Relaxed structures: P21/c Ba3P14(010) on P21/m TiS3(001)

1 cell of Ba3P14(010) on 4 of TiS3(001), with [100] along [010]; the film is strained by +4.2% and −0.1% in the plane and −1.5% along its normal. The learned potential PET-MAD placed the film on the substrate, for up to three pairs of terminations. DFT then relaxed up to 6 Å on each side of the interface, with the rest of the substrate held and the rest of the film rigid, and the same atoms of each slab alone.

The interface (9 Ba, 42 P, 72 S and 24 Ti atoms), relaxed in r2SCAN+rVV10:
147
Lattice="6.8057 0 0 0 9.9758 0 0 0 60.48" pbc="T T F"
S 0.845 1.92 7.847
S 4.248 1.92 7.847
S 0.856 4.876 7.843
S 4.258 4.876 7.843
S 0.845 6.908 7.847
S 4.248 6.908 7.847
S 0.856 9.864 7.843
S 4.258 9.864 7.843
Ti 2.552 0.905 9.343
Ti 5.955 0.905 9.343
Ti 2.552 5.892 9.343
Ti 5.955 5.892 9.343
S 2.553 3.399 10.243
S 5.955 3.399 10.243
S 2.553 8.387 10.243
S 5.955 8.387 10.243
S 0.852 0.9 11.107
S 4.254 0.9 11.107
S 0.852 5.888 11.107
S 4.254 5.888 11.107
Ti 0.851 3.394 12.002
Ti 4.253 3.394 12.002
Ti 0.851 8.382 12.002
Ti 4.253 8.382 12.002
S 2.552 2.369 13.491
S 5.955 2.369 13.491
S 2.552 4.398 13.519
S 5.955 4.398 13.519
S 2.552 7.357 13.491
S 5.955 7.357 13.491
S 2.552 9.386 13.519
S 5.955 9.386 13.519
S 0.851 1.03 16.553
S 4.253 1.03 16.553
S 0.851 3.06 16.58
S 4.253 3.06 16.58
S 0.851 6.018 16.553
S 4.253 6.018 16.553
S 0.851 8.047 16.58
S 4.253 8.047 16.58
Ti 2.552 2.034 18.069
Ti 5.955 2.034 18.069
Ti 2.552 7.022 18.069
Ti 5.955 7.022 18.069
S 2.552 4.532 18.966
S 5.955 4.532 18.966
S 2.552 9.519 18.966
S 5.955 9.519 18.966
S 0.851 2.034 19.842
S 4.253 2.034 19.842
S 0.851 7.022 19.842
S 4.253 7.022 19.842
Ti 0.851 4.531 20.739
Ti 4.253 4.531 20.739
Ti 0.851 9.519 20.739
Ti 4.253 9.519 20.739
S 2.552 3.506 22.228
S 5.955 3.506 22.228
S 2.552 8.494 22.228
S 5.955 8.494 22.228
S 2.552 0.547 22.255
S 5.955 0.547 22.255
S 2.552 5.535 22.255
S 5.955 5.535 22.255
S 0.851 2.167 25.29
S 4.253 2.167 25.29
S 0.851 4.196 25.317
S 4.253 4.196 25.317
S 0.851 7.155 25.29
S 4.253 7.155 25.29
S 0.851 9.184 25.317
S 4.253 9.184 25.317
Ti 2.552 3.171 26.806
Ti 5.955 3.171 26.806
Ti 2.552 8.159 26.806
Ti 5.955 8.159 26.806
S 2.55 0.684 27.699
S 5.957 0.68 27.698
S 2.549 5.665 27.707
S 5.953 5.658 27.702
S 0.85 3.171 28.585
S 4.254 3.17 28.587
S 0.848 8.158 28.581
S 4.254 8.157 28.58
Ti 0.849 0.696 29.461
Ti 4.258 0.687 29.463
Ti 0.84 5.648 29.466
Ti 4.256 5.651 29.472
S 2.535 6.681 30.943
S 5.936 6.697 30.939
S 2.555 9.628 30.914
S 2.552 1.688 31.04
S 5.956 1.7 31.019
S 2.556 4.644 31.044
S 5.948 9.637 30.954
S 5.971 4.659 31.052
Ba 4.325 3.167 33.514
P 4.225 9.855 33.876
P 2.902 8.173 34.005
P 4.244 6.393 34.245
P 6.29 7.088 34.279
P 5.919 9.089 35.033
P 3.324 7.246 36.092
Ba 2.02 0.337 36.422
P 6 3.586 36.354
P 4.901 8.518 36.876
P 1.225 3.496 37.075
P 4.888 1.896 37.324
P 4.667 4.03 38.139
Ba 0.455 6.554 38.129
P 6.318 0.898 38.606
P 0.759 2.628 39.07
P 2.636 9.005 39.191
P 6.034 4.016 39.821
P 4.167 7.617 39.934
P 2.926 5.844 40.359
Ba 3.803 1.666 40.752
P 1.229 8.925 40.826
P 1.488 6.81 41.647
P 4.551 8.546 41.891
P 2.52 8.54 42.625
Ba 5.216 5.398 42.701
P 1.132 2.268 42.78
P 5.908 2.256 43.518
P 2.157 4.005 43.748
P 2.406 1.898 44.595
Ba 6.655 9.145 44.657
P 0.715 4.971 45.034
P 6.279 3.199 45.473
P 4.415 6.794 45.589
P 1 1.814 46.228
P 2.89 8.186 46.341
P 4.123 9.967 46.766
Ba 3.25 4.132 47.111
P 5.808 6.887 47.259
P 5.579 9.021 48.056
P 2.484 7.276 48.308
P 4.497 7.328 49.042
Ba 1.841 0.464 49.074
P 5.827 3.386 49.169
P 1.102 3.445 49.751
P 4.911 1.707 50.362
Ba 0.225 6.273 50.644
P 4.69 3.798 51.14
P 6.512 0.839 51.482
P 0.893 2.653 51.814
P 6.184 4.005 52.657

The strained slab of P21/c Ba3P14(010) alone (9 Ba and 42 P atoms), relaxed in r2SCAN+rVV10:
51
Lattice="6.8057 0 0 0 9.9758 0 0 0 33.6" pbc="T T F"
P 4.36 6.768 6.834
P 2.843 8.106 7.672
P 4.03 9.907 8.026
P 5.853 6.945 8.366
Ba 3.507 4.492 8.799
P 5.613 9.016 9.177
P 2.613 7.285 9.74
Ba 1.859 0.289 10.394
P 4.688 7.326 10.357
P 6.018 3.392 10.456
P 1.23 3.463 11.183
P 4.963 1.7 11.46
P 4.718 3.839 12.259
Ba 0.479 6.611 12.323
P 6.409 0.784 12.771
P 0.845 2.557 13.159
P 2.722 8.934 13.28
P 6.12 3.945 13.91
P 4.253 7.546 14.023
P 3.012 5.773 14.449
Ba 3.889 1.595 14.841
P 1.315 8.854 14.915
P 1.574 6.739 15.736
P 4.636 8.475 15.98
P 2.606 8.469 16.714
Ba 5.302 5.327 16.791
P 1.218 2.197 16.869
P 5.994 2.185 17.607
P 2.242 3.934 17.837
P 2.492 1.827 18.684
Ba 6.741 9.074 18.747
P 0.8 4.9 19.123
P 6.364 3.128 19.562
P 4.5 6.723 19.678
P 1.085 1.743 20.318
P 2.976 8.115 20.43
P 4.209 9.896 20.855
Ba 3.335 4.061 21.2
P 5.894 6.816 21.348
P 5.665 8.95 22.145
P 2.57 7.205 22.398
P 4.583 7.257 23.132
Ba 1.927 0.393 23.163
P 5.913 3.315 23.258
P 1.188 3.374 23.84
P 4.996 1.636 24.451
Ba 0.311 6.202 24.734
P 4.776 3.727 25.229
P 6.598 0.768 25.571
P 0.979 2.582 25.903
P 6.27 3.934 26.747
